Relaxed structures from a DFT study of an O vacancy near the interface of amorphous Al2O3 on amorphous In3GaZn2O8

They can include metastable forms and reference structures, such as a clean host or a free molecule. Learned potentials proposed many of the starting structures, and made any amorphous part.

A reaction's end (Al52Ga10H2In30O157Zn20), relaxed in r2SCAN:
271
Lattice="11 0 0 0 11 0 0 0 26.1985" pbc="T T T"
O 7.439 9.308 0.244
O 0.289 10.06 0.212
In 8.303 3.476 0.349
H 6.634 6.234 0.57
In 2.621 3.842 0.664
Zn 6.852 0.096 0.775
Zn 3.567 0.378 0.767
H 5.241 7.993 0.817
O 9.186 5.159 1.09
In 3.443 7.553 1.121
In 9.303 9.052 1.079
O 6.035 3.264 1.187
O 1.299 7.725 1.158
Ga 5.81 5.157 1.302
O 3.936 5.335 1.426
In 0.058 6.029 1.425
Zn 0.107 2.473 1.611
O 9.246 2.263 1.732
O 3.203 9.758 1.788
O 3.301 2.093 1.904
Zn 1.282 9.74 1.962
O 1.076 4.044 2.275
O 5.835 0.102 2.448
O 9.417 7.481 2.449
O 0.873 0.831 2.56
O 8.819 10.512 2.551
In 5.333 2.112 2.803
Zn 8.408 5.74 2.781
O 6.461 5.692 3.026
O 3.887 7.334 3.181
Ga 10.302 0.138 3.443
Ga 2.346 1.589 3.472
Zn 8.879 2.759 3.537
Zn 4.17 5.291 3.511
O 0.561 6.548 3.641
O 0.208 9.477 3.64
In 4.273 9.51 3.583
O 7.164 1.994 3.937
O 9.439 4.527 4.066
O 4.723 3.555 4.179
Ga 10.185 7.767 4.151
In 7.265 10.724 4.173
O 3.575 0.448 4.28
In 0.656 4.482 4.328
Zn 2.287 7.18 4.324
O 6.121 8.972 4.293
O 10.024 1.497 4.6
In 6.45 6.968 4.746
O 1.763 2.624 4.884
O 2.671 5.346 4.865
O 8.563 7.165 5.079
O 2.933 8.782 5.247
Zn 1.157 9.547 5.376
In 6.318 2.935 5.621
O 8.816 10.165 5.613
O 6.871 5.038 5.801
O 10.866 8.129 5.927
O 6.343 0.537 5.997
Zn 4.319 0.562 6.061
In 8.986 4.987 6.123
In 3.115 3.939 6.239
O 0.148 4.866 6.335
O 5.108 6.936 6.352
In 9.164 1.05 6.48
Zn 1.167 1.619 6.506
O 4.52 2.443 6.616
O 8.134 2.954 6.753
In 8.905 8.433 6.906
O 1.16 10.693 6.88
Zn 0.406 6.594 7.088
In 3.864 8.312 7.153
Zn 5.838 5.485 7.399
O 10.608 2.037 7.497
O 4.29 10.352 7.625
O 2.124 2.833 7.744
O 9.393 6.438 7.701
O 1.794 7.787 7.893
O 7.16 8.743 8.018
In 6.435 10.769 7.999
O 4.147 4.733 8.137
Ga 0.933 9.492 8.226
O 8.367 0.553 8.391
In 4 2.559 8.712
O 10.178 9.163 8.802
O 5.945 1.716 8.911
In 7.781 2.771 8.855
O 6.83 4.81 8.972
In 0.383 3.03 9.101
Zn 8.635 5.6 9.281
O 4.358 8.083 9.279
O 9.447 3.85 9.712
Zn 2.301 7.52 9.836
O 1.806 9.674 9.852
In 3.947 10.147 9.887
O 3.236 1.109 10.021
In 6.557 8.195 9.957
In 4.834 5.185 10.109
In 9.26 0.068 10.184
O 6.073 10.248 10.208
Ga 10.166 8.048 10.346
O 10.836 1.357 10.383
O 1.841 3.733 10.395
O 8.506 7.211 10.425
O 0.546 6.91 10.626
Zn 1.469 0.442 10.674
O 4.644 3.232 10.742
Zn 5.965 1.614 10.92
O 7.953 1.663 10.88
O 3.212 6.31 11.075
O 6.021 6.503 11.176
O 9.862 9.515 11.523
Ga 3.001 2.723 11.563
In 9.244 2.945 11.841
In 1.439 5.302 11.845
O 3.726 9.545 12.015
Zn 7.881 6.371 12.144
O 2.09 1.274 12.332
In 4.487 7.494 12.302
O 10.841 4.015 12.421
O 7.952 4.515 12.589
O 5.29 1.238 12.686
O 6.255 8.593 12.653
O 2.895 4.059 12.845
Zn 5.513 10.359 12.786
O 10 1.39 13.288
Ga 9.916 8.956 13.297
O 8.698 7.555 13.497
Ga 0.816 1.429 13.601
In 2.445 9.475 13.642
O 0.618 8.373 13.726
O 0.921 5.653 14.031
O 3.39 7.535 14.003
Al 10.953 4.221 14.148
Ga 5.877 2.057 14.195
O 5.673 3.902 14.237
Al 7.524 4.207 14.273
Zn 3.836 4.486 14.356
O 7.688 2.407 14.466
In 7.127 8.511 14.566
O 1.289 10.942 14.581
O 0.915 2.873 14.729
O 6.335 10.453 14.665
O 9.392 9.914 14.814
Al 0.745 7.088 14.945
O 9.435 4.491 15.02
In 9.129 1.069 15.202
O 7.271 5.699 15.342
O 3.054 9.389 15.72
Al 3.627 7.636 15.844
O 5.23 1.572 15.918
O 4.033 5.766 15.888
Al 8.961 5.967 15.942
O 10.2 7.249 15.855
O 5.605 7.682 15.924
O 1.91 6.893 16.225
Al 6.128 0.064 16.28
O 2.99 3.523 16.27
Al 9.75 8.953 16.304
Al 1.804 10.522 16.268
Al 5.755 5.851 16.371
Al 1.211 2.639 16.484
O 8.064 8.458 16.612
O 10.375 2.053 16.683
Al 2.358 5.191 16.676
O 7.814 0.387 16.783
O 2.043 1.143 16.874
Al 4.523 2.873 16.939
O 0.267 9.72 16.933
O 0.629 4.31 17.032
O 5.72 4.182 17.208
Al 9.769 3.579 17.385
O 5.477 9.852 17.387
O 8.879 5.162 17.523
Al 6.517 8.278 17.47
O 8.025 2.886 17.81
O 6.605 6.413 17.947
O 3.842 7.748 17.86
Al 7.252 4.459 18.095
O 2.567 10.26 18.212
Al 7.902 1.231 18.329
Al 4.062 9.406 18.326
O 4.184 2.044 18.439
O 2.535 5.297 18.43
Al 2.522 1.14 18.698
Al 0.807 9.618 18.667
O 1.409 2.573 18.812
Al 2.682 6.957 18.934
Al 1.105 4.37 19.081
O 1.301 7.999 19.15
O 6.45 0.637 19.158
O 10.173 3.49 19.182
O 6.801 8.565 19.227
O 10.121 9.089 19.262
O 9.306 0.884 19.359
Al 10.864 1.851 19.54
O 0.032 5.745 19.466
O 0.763 0.198 19.564
Al 7.19 6.834 19.667
Al 5.046 1.583 19.948
O 7.474 4.748 19.855
Al 10.64 7.438 19.904
Al 9.414 5.034 19.958
O 8.9 6.809 20.02
O 4.492 9.384 20.126
Al 6.353 10.016 20.273
Al 9.447 10.351 20.254
O 3.317 0.915 20.387
O 3.382 6.783 20.539
O 5.879 6.418 20.821
O 1.871 4.303 20.901
O 5.834 2.89 20.975
O 7.939 10.225 21.066
Al 4.78 7.795 21.247
O 0.414 1.897 21.275
Al 6.143 4.685 21.292
O 5.536 0.395 21.361
Al 0.927 0.173 21.466
Al 3.771 10.535 21.455
O 9.806 4.632 21.638
O 0.115 7.432 21.62
O 2.079 9.806 21.561
Al 2.92 5.52 21.679
O 10.385 10.382 21.725
O 6.124 8.802 21.933
Al 1.357 3.091 22.075
Al 6.474 1.7 22.272
O 4.361 4.692 22.375
Al 1.659 8.138 22.404
Al 0.073 5.748 22.523
O 3.616 8.14 22.61
O 8.099 2.338 22.704
Al 7.505 9.572 22.654
O 7.158 4.956 22.768
O 1.83 6.3 22.821
O 2.733 2.395 23
Al 8.771 4.127 23.002
O 0.64 4.047 23.32
O 3.93 10.889 23.267
O 0.975 0.4 23.412
Al 10.395 9.98 23.422
O 7.034 0.11 23.534
Al 4.108 3.362 23.535
O 8.922 8.88 23.469
O 5.475 2.227 23.664
O 9.793 5.865 23.775
Al 2.603 0.831 23.865
O 0.68 8.788 23.863
Al 8.481 1.458 24.244
Al 6.521 5.662 24.305
Al 4.096 8.014 24.264
Al 5.386 10.921 24.314
Al 9.212 7.36 24.42
O 9.795 0.3 24.546
O 9.358 3.33 24.584
O 5.121 6.659 24.688
O 5.376 9.198 24.727
O 7.55 7.027 24.844
Al 0.081 3.815 24.949
O 6.672 4.2 25.235
O 4.01 3.407 25.311
Al 0.482 0.586 25.361
O 2.749 8.142 25.359
O 2.306 0.575 25.538
Al 5.738 2.621 25.562
Al 0.948 8.424 25.64
O 7.467 1.68 25.698
Al 6.367 8.073 25.718
O 10.213 7.743 25.818
O 5.155 0.797 25.858
O 0.439 2.306 25.853
O 0.994 4.941 25.969

A reaction's end (Al52Ga10H2In30O157Zn20), relaxed in HSE06:
271
Lattice="11 0 0 0 11 0 0 0 26.1985" pbc="T T T"
O 7.559 9.465 0.187
O 0.348 10.041 0.214
In 8.396 3.44 0.348
In 2.641 3.769 0.673
Zn 6.948 0.188 0.835
Zn 3.565 0.333 0.761
O 9.37 5.096 1.003
In 3.901 7.618 0.998
O 1.477 7.68 1.1
In 9.402 9.085 1.054
O 5.989 2.969 1.196
Ga 5.793 4.855 1.198
O 3.991 5.184 1.433
In 0.207 6.036 1.377
Zn 0.118 2.415 1.615
O 9.241 2.204 1.735
O 3.285 9.729 1.821
O 3.296 2.027 1.914
Zn 1.365 9.559 1.961
H 6.897 7.784 2.164
O 1.111 3.98 2.274
O 9.568 7.455 2.352
H 7.085 8.448 2.445
O 5.914 0.006 2.48
O 0.886 0.799 2.589
O 6.626 5.672 2.636
O 8.865 10.452 2.587
Zn 8.565 5.705 2.673
In 5.29 1.961 2.88
O 4.097 7.253 3.191
Zn 4.125 5.18 3.447
Ga 10.349 0.087 3.463
Ga 2.346 1.551 3.484
Zn 8.886 2.693 3.547
O 0.641 6.516 3.604
O 0.259 9.429 3.627
In 4.323 9.49 3.608
O 7.171 1.931 3.956
O 9.473 4.479 4.018
O 4.802 3.523 4.143
Ga 10.236 7.72 4.09
Zn 2.404 7.123 4.227
In 7.303 10.699 4.23
O 3.686 0.482 4.255
In 0.683 4.455 4.303
O 6.104 8.994 4.479
O 10.028 1.444 4.616
In 6.399 6.919 4.597
O 1.783 2.588 4.898
O 2.692 5.282 4.851
O 8.54 7.151 4.943
O 2.948 8.747 5.191
Zn 1.166 9.472 5.393
In 6.334 2.918 5.607
O 8.838 10.168 5.643
O 6.868 5.031 5.667
O 10.833 8.085 5.88
In 8.981 4.983 6.042
Zn 4.381 0.557 6.073
O 6.408 0.566 6.054
In 3.098 3.921 6.271
O 0.137 4.866 6.28
O 5.121 6.901 6.279
In 9.159 1.058 6.5
Zn 1.168 1.595 6.528
O 4.535 2.451 6.612
O 8.132 2.983 6.75
In 8.877 8.39 6.82
O 1.167 10.659 6.866
Zn 0.394 6.583 7.053
In 3.9 8.284 7.096
Zn 5.857 5.467 7.322
O 10.606 2.054 7.491
O 9.344 6.41 7.621
O 4.336 10.306 7.591
O 2.133 2.813 7.771
O 1.796 7.779 7.848
O 7.181 8.735 7.967
In 6.467 10.758 8.022
O 4.159 4.718 8.108
Ga 0.935 9.477 8.226
O 8.38 0.575 8.422
In 4.019 2.535 8.71
In 7.783 2.78 8.85
O 10.19 9.138 8.789
O 5.964 1.719 8.945
O 6.82 4.823 8.92
In 0.368 3.003 9.12
Zn 8.637 5.595 9.24
O 4.372 8.039 9.207
O 9.434 3.841 9.716
Zn 2.273 7.519 9.801
O 1.839 9.647 9.832
In 6.553 8.136 9.857
In 3.976 10.095 9.854
O 3.301 1.05 9.979
In 4.8 5.217 10.06
In 9.271 0.101 10.215
O 6.088 10.163 10.176
O 10.897 1.301 10.339
Ga 10.141 8.064 10.338
O 1.794 3.78 10.397
O 8.496 7.196 10.403
O 0.519 6.926 10.624
Zn 1.552 0.441 10.664
O 4.597 3.269 10.726
Zn 5.952 1.667 10.943
O 7.967 1.687 10.903
O 3.193 6.334 11.052
O 5.989 6.524 11.133
O 9.829 9.519 11.526
Ga 2.961 2.832 11.577
In 1.395 5.351 11.846
In 9.199 2.991 11.885
O 3.715 9.543 12.021
Zn 7.844 6.425 12.153
O 2.101 1.359 12.309
In 4.464 7.494 12.294
O 10.831 4.011 12.429
O 7.932 4.56 12.619
O 5.348 1.225 12.703
O 6.205 8.547 12.739
O 2.886 4.158 12.848
Zn 5.51 10.338 12.81
O 10.019 1.419 13.306
Ga 9.905 8.979 13.311
O 8.677 7.599 13.51
Ga 0.838 1.459 13.599
In 2.454 9.454 13.668
O 0.608 8.403 13.754
O 0.859 5.696 13.999
O 3.397 7.536 14.015
Ga 5.902 2.046 14.22
Al 10.945 4.235 14.153
O 5.674 3.889 14.261
Al 7.516 4.224 14.299
Zn 3.843 4.483 14.383
O 7.706 2.424 14.468
In 7.11 8.514 14.608
O 1.349 10.975 14.568
O 0.931 2.902 14.735
O 6.354 10.465 14.693
O 9.414 9.946 14.833
O 9.434 4.505 15.032
Al 0.727 7.102 14.956
In 9.139 1.09 15.212
O 7.272 5.702 15.376
O 3.041 9.382 15.74
O 5.249 1.578 15.94
O 4.04 5.772 15.919
O 10.186 7.264 15.871
Al 3.621 7.631 15.861
Al 8.964 5.966 15.965
O 5.608 7.681 15.96
O 1.903 6.872 16.217
Al 6.15 0.072 16.308
O 3.006 3.53 16.281
Al 9.749 8.973 16.314
Al 1.805 10.538 16.275
Al 5.758 5.856 16.407
Al 1.209 2.65 16.491
O 8.061 8.489 16.63
O 10.376 2.076 16.679
Al 2.366 5.19 16.701
O 7.83 0.418 16.799
O 2.039 1.157 16.889
O 0.271 9.736 16.946
Al 4.538 2.879 16.957
O 0.64 4.312 17.051
O 5.732 4.187 17.235
Al 9.776 3.582 17.415
O 5.484 9.857 17.401
O 8.89 5.166 17.546
Al 6.52 8.281 17.496
O 8.038 2.901 17.85
O 3.825 7.764 17.862
O 6.613 6.412 17.974
Al 7.259 4.472 18.129
O 2.565 10.284 18.227
Al 4.058 9.421 18.327
Al 7.913 1.244 18.354
O 2.529 5.308 18.449
O 4.197 2.054 18.455
Al 2.539 1.158 18.715
Al 0.813 9.64 18.687
O 1.415 2.577 18.836
Al 2.678 6.97 18.941
Al 1.098 4.377 19.098
O 6.459 0.639 19.167
O 10.195 3.506 19.204
O 1.308 8.019 19.17
O 6.785 8.553 19.249
O 10.133 9.107 19.28
O 9.316 0.906 19.382
O 0.036 5.766 19.474
O 0.749 0.203 19.609
Al 10.88 1.862 19.572
Al 7.197 6.826 19.697
O 7.482 4.773 19.888
Al 10.647 7.457 19.917
Al 5.062 1.585 19.966
Al 9.42 5.061 19.961
O 8.909 6.83 20.023
O 4.492 9.403 20.119
Al 6.357 10.023 20.282
Al 9.474 10.374 20.272
O 3.342 0.922 20.396
O 3.42 6.777 20.522
O 1.854 4.318 20.906
O 5.92 6.426 20.892
O 5.871 2.893 20.983
O 7.955 10.217 21.062
Al 4.792 7.805 21.236
O 0.424 1.918 21.305
O 5.558 0.413 21.378
Al 6.116 4.688 21.367
Al 0.912 0.196 21.526
Al 3.769 10.528 21.462
O 9.795 4.671 21.645
O 0.113 7.46 21.634
O 2.068 9.843 21.578
Al 2.922 5.528 21.657
O 10.37 10.398 21.773
O 6.119 8.837 21.911
Al 1.365 3.118 22.098
Al 6.492 1.726 22.28
O 4.353 4.646 22.288
Al 1.671 8.17 22.407
Al 0.057 5.788 22.536
O 3.615 8.21 22.556
Al 7.502 9.569 22.641
O 8.142 2.322 22.689
O 1.839 6.321 22.8
O 7.131 4.876 22.913
O 2.755 2.452 23.032
Al 8.799 4.133 23.01
O 0.609 4.073 23.324
O 3.963 10.933 23.27
O 1.012 0.455 23.432
Al 10.347 9.907 23.442
O 7.047 0.112 23.536
Al 4.144 3.411 23.548
O 8.873 8.831 23.492
O 5.566 2.35 23.695
O 9.735 5.894 23.77
Al 2.64 0.878 23.876
O 0.688 8.807 23.858
Al 8.483 1.413 24.205
Al 4.126 7.933 24.193
O 4.978 6.447 24.347
Al 5.409 10.827 24.297
Al 6.51 5.718 24.373
O 9.797 0.261 24.539
Al 9.16 7.346 24.502
O 9.352 3.359 24.59
O 5.446 9.107 24.652
Al 0.096 3.793 24.961
O 7.489 7.056 25.049
Al 0.511 0.56 25.328
O 4.05 3.357 25.331
O 2.808 8.205 25.274
O 2.331 0.619 25.543
O 7.474 1.746 25.64
Al 5.701 2.489 25.605
Al 1.046 8.412 25.622
O 6.61 4.515 25.682
O 5.187 0.697 25.829
O 0.39 2.267 25.847
O 10.268 7.753 25.801
Al 6.402 8.243 25.873
O 1.076 4.873 25.954

A reaction's end (Al52Ga10H2In30O157Zn20), relaxed in HSE06:
271
Lattice="11 0 0 0 11 0 0 0 26.1985" pbc="T T T"
O 0.351 10.091 0.172
In 8.235 3.571 0.283
H 5.056 6.751 0.425
Zn 3.653 0.229 0.732
In 2.527 3.564 0.717
Zn 7.589 0.513 1.133
O 5.94 3.15 1.113
Ga 5.599 5.1 1.082
In 3.462 7.399 1.099
O 1.357 7.779 1.136
In 9.469 9.145 1.062
O 9.336 5.006 1.163
H 6.527 8.114 1.247
In 10.997 6.201 1.281
O 3.746 5.043 1.541
O 8.98 2.093 1.606
Zn 10.906 2.163 1.627
O 3.304 9.606 1.74
O 3.338 1.879 1.874
Zn 1.361 9.764 1.979
O 9.459 7.481 2.323
O 6.049 0.125 2.352
O 1.192 3.351 2.49
O 8.871 10.485 2.598
O 0.811 0.622 2.652
O 6.472 5.698 2.671
Zn 8.409 5.7 2.708
In 5.319 2.022 2.761
O 3.933 7.208 3.154
Ga 2.244 1.633 3.418
Zn 8.838 2.671 3.479
Zn 4.045 5.073 3.477
O 0.553 6.372 3.498
O 0.221 9.308 3.644
In 4.208 9.417 3.604
Ga 10.278 10.942 3.702
O 7.144 1.953 3.957
O 9.399 4.437 4.001
Ga 10.201 7.63 4.058
O 3.555 0.38 4.219
O 4.718 3.425 4.169
Zn 2.285 7.024 4.242
In 7.212 10.677 4.161
In 0.605 4.32 4.289
O 6.069 8.934 4.279
In 6.351 6.88 4.53
O 10.017 1.501 4.595
O 2.604 5.208 4.861
O 8.502 7.111 4.904
O 1.779 2.498 5
O 2.889 8.631 5.198
Zn 1.141 9.393 5.409
O 8.916 10.185 5.481
In 6.279 2.879 5.601
O 6.824 4.987 5.641
O 10.807 7.988 5.856
Zn 4.317 0.504 5.997
O 6.377 0.488 6.003
In 8.925 4.941 6.03
O 5.112 6.889 6.232
In 3.058 3.828 6.261
O 0.068 4.809 6.255
In 9.12 1.075 6.467
Zn 1.161 1.517 6.592
O 4.508 2.369 6.631
In 8.867 8.366 6.75
O 8.081 2.956 6.757
O 1.134 10.585 6.871
Zn 0.35 6.509 7.066
In 3.865 8.228 7.085
Zn 5.826 5.442 7.287
O 10.579 1.991 7.524
O 4.31 10.257 7.55
O 9.306 6.386 7.599
O 2.107 2.775 7.821
O 1.751 7.72 7.857
O 7.181 8.72 7.881
In 6.427 10.739 7.994
O 4.144 4.683 8.081
Ga 0.915 9.429 8.248
O 8.352 0.534 8.375
In 4.008 2.5 8.719
O 10.163 9.13 8.798
In 7.769 2.763 8.855
O 6.799 4.818 8.903
O 5.959 1.695 8.952
In 0.353 2.983 9.136
Zn 8.622 5.575 9.229
O 4.377 7.976 9.165
O 9.421 3.828 9.716
Zn 2.239 7.484 9.804
In 6.556 8.087 9.775
O 1.838 9.604 9.84
In 3.977 10.037 9.831
O 3.323 0.986 9.961
In 4.779 5.215 10.031
O 6.089 10.101 10.121
In 9.281 0.08 10.16
O 10.911 1.268 10.342
Ga 10.115 8.055 10.349
O 1.775 3.791 10.414
O 8.476 7.182 10.386
O 0.485 6.908 10.631
Zn 1.58 0.432 10.663
O 4.578 3.263 10.72
Zn 5.944 1.653 10.941
O 7.976 1.671 10.883
O 3.181 6.332 11.049
O 5.977 6.52 11.112
O 9.817 9.516 11.521
Ga 2.952 2.874 11.598
In 9.186 2.978 11.903
In 1.375 5.359 11.86
O 3.732 9.533 12.01
Zn 7.825 6.442 12.155
O 2.115 1.383 12.301
In 4.471 7.481 12.29
O 10.824 3.999 12.443
O 7.934 4.573 12.623
O 5.374 1.214 12.705
O 6.206 8.53 12.767
Zn 5.519 10.325 12.826
O 2.892 4.193 12.867
O 10.039 1.428 13.32
Ga 9.914 8.99 13.309
O 8.69 7.605 13.511
Ga 0.86 1.477 13.602
O 0.622 8.417 13.748
In 2.472 9.455 13.661
O 0.847 5.71 13.995
O 3.41 7.536 14.017
Ga 5.92 2.048 14.22
Al 10.948 4.24 14.165
O 5.682 3.89 14.27
Al 7.521 4.238 14.305
Zn 3.857 4.5 14.404
O 7.725 2.436 14.457
In 7.129 8.524 14.62
O 1.388 10.992 14.559
O 0.95 2.917 14.747
O 6.372 10.479 14.702
O 9.435 9.962 14.833
O 9.44 4.515 15.046
Al 0.746 7.116 14.954
In 9.165 1.112 15.223
O 7.28 5.722 15.378
O 3.075 9.4 15.728
O 5.272 1.598 15.949
O 4.063 5.795 15.936
O 10.206 7.283 15.867
Al 3.645 7.651 15.864
Al 8.977 5.992 15.961
O 5.63 7.705 15.977
O 1.925 6.895 16.214
Al 6.173 0.092 16.316
O 3.028 3.558 16.297
Al 9.78 8.992 16.312
Al 1.844 10.56 16.264
Al 5.778 5.885 16.427
Al 1.233 2.68 16.511
O 8.09 8.51 16.636
O 10.395 2.111 16.696
Al 2.387 5.221 16.724
O 7.853 0.448 16.803
O 2.055 1.177 16.892
O 0.307 9.755 16.932
Al 4.564 2.904 16.966
O 0.663 4.353 17.05
O 5.755 4.216 17.255
Al 9.796 3.628 17.417
O 5.518 9.88 17.417
O 8.906 5.207 17.546
Al 6.553 8.307 17.512
O 8.061 2.94 17.858
O 3.857 7.787 17.881
O 6.639 6.446 17.992
Al 7.286 4.511 18.145
O 2.611 10.301 18.219
Al 7.939 1.283 18.353
Al 4.099 9.44 18.352
O 4.213 2.073 18.458
O 2.552 5.347 18.476
Al 2.549 1.176 18.718
Al 0.854 9.668 18.669
O 1.448 2.628 18.822
Al 2.714 7.007 18.971
Al 1.111 4.42 19.112
O 6.485 0.676 19.168
O 10.22 3.55 19.209
O 1.336 8.049 19.161
O 6.831 8.593 19.264
O 10.17 9.145 19.266
O 9.353 0.943 19.366
O 0.046 5.806 19.472
O 0.814 0.263 19.555
Al 10.909 1.91 19.556
Al 7.229 6.864 19.717
O 7.519 4.822 19.902
Al 10.681 7.497 19.922
Al 5.082 1.622 19.966
Al 9.447 5.098 19.997
O 8.94 6.874 20.07
O 4.547 9.432 20.146
Al 9.501 10.411 20.249
Al 6.388 10.071 20.281
O 3.361 0.945 20.409
O 3.427 6.851 20.575
O 1.829 4.378 20.942
O 5.939 6.473 20.898
O 5.901 2.943 20.961
O 7.989 10.264 21.05
O 0.468 1.959 21.288
Al 4.829 7.841 21.316
O 5.589 0.463 21.384
Al 6.128 4.737 21.384
Al 0.993 0.245 21.457
O 2.107 9.866 21.544
Al 3.811 10.55 21.478
O 0.185 7.487 21.627
O 9.849 4.671 21.673
Al 2.938 5.565 21.672
O 10.443 10.463 21.709
O 6.161 8.875 21.982
Al 1.37 3.156 22.134
O 4.357 4.654 22.243
Al 6.476 1.807 22.279
Al 1.729 8.203 22.403
Al 0.115 5.818 22.548
O 3.647 8.309 22.621
Al 7.577 9.615 22.628
O 8.143 2.343 22.726
O 1.888 6.36 22.84
O 7.181 4.944 22.902
O 2.774 2.466 23.03
Al 8.811 4.145 23.02
O 4.008 10.93 23.282
O 1.058 0.459 23.408
O 0.668 4.107 23.404
O 9.002 8.945 23.426
Al 10.466 10.038 23.39
O 7.055 0.106 23.562
Al 4.133 3.479 23.554
O 5.562 2.445 23.679
O 9.807 5.995 23.751
Al 2.694 0.895 23.886
O 0.746 8.86 23.856
O 5.018 6.485 24.122
Al 8.397 1.343 24.205
Al 6.585 5.896 24.326
Al 4.184 7.96 24.255
Al 9.249 7.466 24.415
Al 5.43 10.808 24.351
O 9.847 0.369 24.484
O 9.357 3.518 24.636
O 7.561 7.284 24.932
O 5.433 9.129 24.909
Al 0.076 3.845 25.024
Al 0.533 0.615 25.297
O 3.999 3.424 25.33
O 2.824 8.113 25.343
O 2.334 0.632 25.547
O 7.413 1.852 25.581
Al 5.614 2.477 25.595
Al 1.052 8.482 25.608
O 6.64 4.795 25.697
O 5.088 0.773 25.751
O 10.308 7.749 25.804
O 0.409 2.296 25.893
Al 6.773 8.568 25.949
O 0.993 4.863 26.15
O 7.907 9.891 26.166
